Relaxed structures from a DFT study of the aqueous cleavage of the Si-N bond of Si(NHSiH3)2F-NHSiH3 (a cluster model of silicon nitride) by HF with acetic acid; 3 further explicit waters, its parts already together

They can include metastable forms and fragments. Learned potentials proposed many of the starting structures.

The reactants' complex (2 C, 2 F, 23 H, 3 N, 5 O and 4 Si atoms, singlet), relaxed in B3LYP-D4 in a continuum of water:
39
pbc="F F F"
F -1.933 2.358 1.138
Si -0.858 1.187 0.775
N -1.774 -0.156 0.282
Si -3.34 -0.273 -0.447
N 0.097 0.778 2.123
Si 1.659 1.352 2.623
N 0.104 1.939 -0.438
Si 0.518 3.628 -0.557
F 1.844 -0.209 -1.319
C 1.503 -2.892 2.564
C 1.218 -2.304 1.213
O 2.188 -1.56 0.737
O 0.151 -2.488 0.62
O -0.768 -2.889 -1.931
O -1.284 1.251 -2.896
O 0.283 -0.815 -3.046
H -1.274 -1.044 0.401
H -3.295 -1.018 -1.729
H -4.298 -0.984 0.442
H -3.846 1.097 -0.691
H -0.353 0.155 2.797
H 2.281 0.324 3.49
H 1.583 2.619 3.399
H 2.506 1.602 1.435
H 0.841 1.303 -0.782
H 1.622 3.753 -1.537
H 0.957 4.199 0.744
H -0.653 4.411 -1.022
H -0.887 1.608 -2.065
H 1.345 -2.104 3.319
H 0.823 -3.727 2.772
H 2.551 -3.214 2.636
H 1.96 -1.064 -0.134
H -0.404 -3.722 -2.268
H -0.39 -2.78 -1.027
H -1.104 1.92 -3.575
H -0.382 -0.047 -3.067
H -0.189 -1.642 -2.681
H 1 -0.551 -2.299

The products' complex (2 C, 2 F, 23 H, 3 N, 5 O and 4 Si atoms, singlet), relaxed in B3LYP-D4 in a continuum of water:
39
pbc="F F F"
F -2.426 -2.177 0.074
Si -1.56 -0.811 -0.462
N -0.422 -1.842 -1.267
Si -0.718 -3.504 -1.706
N -0.661 0.803 -1.118
Si -0.521 1.164 -2.868
N 1.974 0.681 0.189
Si 3.292 0.14 -0.807
F -2.912 -0.253 -1.211
C -0.586 4.357 2.313
C -0.966 3.096 1.593
O -0.588 1.994 2.217
O -1.562 3.075 0.517
O 1.343 -2.344 1.175
O -0.745 -2.09 2.959
O -1.309 -0.241 1.082
H 0.85 -2.22 0.337
H -2.016 -3.696 -2.398
H -0.672 -4.41 -0.534
H 0.373 -3.889 -2.637
H 0.302 0.797 -0.695
H -0.055 2.561 -3.012
H 0.481 0.228 -3.42
H -1.834 0.979 -3.513
H 0.336 -1.415 -1.797
H 2.85 -1.064 -1.552
H 4.536 -0.209 -0.067
H 3.604 1.234 -1.759
H 0.042 -2.328 2.413
H -0.97 4.327 3.344
H 0.513 4.415 2.374
H -0.976 5.235 1.787
H -1.124 1.601 -0.642
H 1.679 0.027 0.918
H -1.293 -0.923 1.803
H 2.073 1.608 0.605
H 1.83 -3.174 1.06
H -0.872 1.159 1.718
H -1.29 -2.891 2.984

An intermediate (2 C, 2 F, 23 H, 3 N, 5 O and 4 Si atoms, singlet), relaxed in B3LYP-D4 in a continuum of water:
39
pbc="F F F"
F 1.188 1.094 -0.765
Si 0.167 1.325 0.61
N -1.148 0.365 -0.294
Si -2.289 1.341 -1.306
N 0.156 3.022 0.322
Si 1.072 3.901 -0.855
N 1.252 0.372 1.575
Si 2.916 0.048 1.171
F -0.942 1.494 1.928
C 1.137 -3.081 -3.467
C 0.577 -2.502 -2.2
O 0.951 -3.145 -1.113
O -0.159 -1.516 -2.177
O 0.14 -2.34 1.201
O -2.489 -1.556 1.43
O -2.25 -0.093 3.714
H -1.71 -0.208 0.368
H -1.495 2.011 -2.35
H -3.247 0.38 -1.892
H -2.97 2.296 -0.413
H -0.394 3.585 0.968
H 2.539 3.719 -0.712
H 0.711 3.556 -2.253
H 0.766 5.341 -0.646
H 1.049 0.372 2.575
H 3.031 -0.952 0.084
H 3.677 1.26 0.777
H 3.546 -0.516 2.393
H -1.702 0.527 3.189
H 0.746 -2.548 -4.342
H 0.885 -4.151 -3.53
H 2.235 -3.003 -3.442
H 0.572 -2.753 -0.247
H -0.835 -2.208 1.272
H 0.515 -1.446 1.371
H -2.538 -1.137 2.325
H -0.694 -0.34 -0.916
H -1.639 -0.491 4.353
H -3.327 -2.022 1.292

An intermediate (2 C, 2 F, 23 H, 3 N, 5 O and 4 Si atoms, singlet), relaxed in B3LYP-D4 in a continuum of water:
39
pbc="F F F"
F -0.302 1.803 0.188
Si 0.596 0.689 1.194
N -0.878 0.001 1.745
Si -2.487 0.491 1.34
N 1.508 2.014 1.808
Si 1.232 3.704 1.553
N 1.283 -0.056 -0.373
Si 2.776 0.718 -1.047
F 1.552 -0.445 2.084
C -3.027 -1.345 -2.574
C -1.637 -1.495 -2.034
O -0.695 -0.782 -2.385
O -1.494 -2.48 -1.17
O -0.803 2.026 -2.552
O 0.939 -2.922 -0.283
O 0.939 -3.084 2.417
H -0.802 -0.773 2.402
H -2.786 0.386 -0.108
H -2.797 1.882 1.761
H -3.409 -0.422 2.068
H 2.231 1.781 2.486
H -0.129 4.141 1.96
H 1.437 4.125 0.145
H 2.217 4.43 2.397
H 0.548 -0.076 -1.105
H 2.456 2.126 -1.336
H 3.108 -0.025 -2.28
H 3.835 0.574 -0.031
H -0.537 -2.602 -0.863
H -3.775 -1.573 -1.802
H -3.153 -2.073 -3.393
H -3.173 -0.335 -2.973
H 1.458 -1.069 -0.22
H -0.629 2.103 -1.595
H -0.851 1.057 -2.68
H 0.956 -3.136 0.686
H 1.423 -3.63 -0.733
H 1.658 -3.581 2.837
H 1.213 -2.144 2.463

An intermediate (2 C, 2 F, 23 H, 3 N, 5 O and 4 Si atoms, singlet), relaxed in B3LYP-D4 in a continuum of water:
39
pbc="F F F"
F -1.286 1.18 2.031
Si -0.28 -0.211 1.659
N -1.669 -0.945 0.803
Si -3.321 -0.469 1.145
N -0.079 -0.51 3.356
Si -0.63 0.466 4.663
N 0.771 0.815 0.738
Si 0.579 2.501 0.45
F 0.69 -1.63 1.263
C 2.456 2.099 -3.4
C 1.723 0.966 -2.748
O 2.512 0.036 -2.255
O 0.493 0.911 -2.697
O -0.654 -3.01 -2.452
O -1.376 -0.637 -1.774
O 1.595 -2.176 -1.168
H -1.574 -1.963 0.757
H -4.195 -1.506 0.535
H -3.64 -0.401 2.591
H -3.634 0.831 0.509
H 0.488 -1.317 3.608
H -0.112 1.86 4.628
H -0.132 -0.161 5.918
H -2.11 0.555 4.769
H 1.566 0.373 0.283
H 1.715 2.931 -0.41
H 0.627 3.327 1.686
H -0.677 2.855 -0.262
H -1.453 -0.697 -0.713
H 2.883 1.736 -4.35
H 1.774 2.932 -3.602
H 3.291 2.426 -2.765
H 2.035 -0.757 -1.848
H 0.247 -2.876 -2.066
H -0.518 -3.134 -3.404
H -0.59 -0.063 -2.043
H -1.168 -1.583 -2.104
H 2.372 -2.749 -1.082
H 1.28 -2.008 -0.246
